Relaxed point defects in ZnPSe3 (C2/m)

Each is one defect in a periodic cell, named by the atoms that it adds and removes. Nearby atoms may have rearranged, and its site needn't be the most stable one. Unless it was free, the lattice is the bulk crystal's, which may come from another functional.

Se in place of one P atom (P9Se31Zn10, charge -4, atomic moments summing to 0.6 μB), relaxed in r2SCAN+rVV10:
50
Lattice="-8.3346 0 6.7259 0 10.8682 0 -7.3493 5.4341 -6.7526" pbc="T T T"
P -7.378 10.866 -5.661
Se -6.608 5.425 -5.458
Se -6.288 9.036 -5.109
Se -6.281 12.695 -5.103
Se -9.41 10.887 -4.994
Se -5.13 5.328 -3.05
Se -4.272 9.043 -1.779
Se -4.266 12.662 -1.815
Se -10.438 5.47 -1.724
Se -13.53 7.226 -1.725
Se -10.424 9.034 -1.659
Se -10.433 12.658 -1.707
Se -13.483 14.505 -1.739
Se -13.442 10.884 -1.647
Se -7.281 10.858 -1.507
Se -7.382 3.698 -1.319
Se -3.586 5.384 -1.272
Se -7.268 7.211 -1.302
P -3.187 10.853 -1.24
P -9.397 10.87 -1.04
P -12.483 5.442 -0.946
Zn -12.534 9.001 -0.07
Zn -12.486 12.713 -0.063
Zn -9.402 3.837 0.03
Zn -9.374 7.186 -0.016
Zn -3.666 3.355 0.137
Zn -3.583 7.462 0.134
Zn -6.508 12.837 0.154
Zn -6.465 8.912 0.264
P -6.495 5.461 0.388
P -3.203 10.863 0.983
P -9.472 10.872 1.184
P -12.618 5.425 1.43
Se -2.141 1.864 1.503
Se -11.391 3.53 1.559
Se -11.45 7.319 1.611
Se -2.148 9.027 1.558
Se -11.601 10.859 1.649
Se -5.275 10.891 1.633
Se -5.433 3.667 1.724
Se -8.365 5.503 1.657
Se -5.362 7.174 1.73
Se -8.493 9.057 1.861
Se -8.444 12.651 1.858
Se -9.129 3.597 4.854
Se -9.172 7.286 4.914
Se -9.421 10.868 4.928
P -8.23 5.436 5.576
Zn -8.314 1.92 6.529
Zn -8.228 8.918 6.541

Se in place of one P atom (P9Se31Zn10, charge -6, atomic moments summing to 0.7 μB), loosely relaxed in r2SCAN+rVV10:
50
Lattice="-8.3346 0 6.7259 0 10.8682 0 -7.3493 5.4341 -6.7526" pbc="T T T"
P -7.333 10.876 -5.605
Se -6.879 5.462 -5.298
Se -6.25 9.04 -5.059
Se -6.236 12.712 -5.046
Se -9.357 10.895 -4.939
Se -5.086 5.331 -3.037
Se -10.418 5.464 -1.912
Se -4.303 12.663 -1.862
Se -4.308 9.054 -1.835
Se -13.544 7.204 -1.693
Se -10.467 9.043 -1.661
Se -10.49 12.616 -1.725
Se -13.526 14.529 -1.684
Se -13.437 10.888 -1.593
Se -7.314 10.855 -1.525
Se -7.376 3.581 -1.428
Se -7.265 7.278 -1.424
P -3.204 10.86 -1.289
Se -3.544 5.381 -1.216
P -9.408 10.865 -1.041
P -12.412 5.439 -0.947
Zn -9.324 7.117 -0.152
Zn -9.333 3.95 -0.118
Zn -15.573 14.429 -0.073
Zn -12.517 8.96 -0.041
Zn -12.475 12.774 -0.023
Zn -3.807 3.33 0.116
Zn -3.717 7.488 0.095
Zn -6.511 8.865 0.235
Zn -6.542 12.904 0.204
P -6.384 5.47 0.412
P -3.251 10.867 0.933
P -9.454 10.861 1.191
P -12.545 5.391 1.441
Se -2.253 1.896 1.467
Se -11.204 3.534 1.488
Se -11.324 7.284 1.54
Se -2.25 8.991 1.504
Se -8.33 5.514 1.599
Se -5.334 10.882 1.553
Se -11.583 10.853 1.66
Se -5.433 3.639 1.842
Se -5.379 7.218 1.799
Se -8.484 9.043 1.855
Se -8.402 12.604 1.908
Se -9.101 3.575 4.935
Se -9.442 10.868 4.902
Se -9.13 7.311 4.989
P -8.217 5.438 5.632
Zn -8.259 1.864 6.618
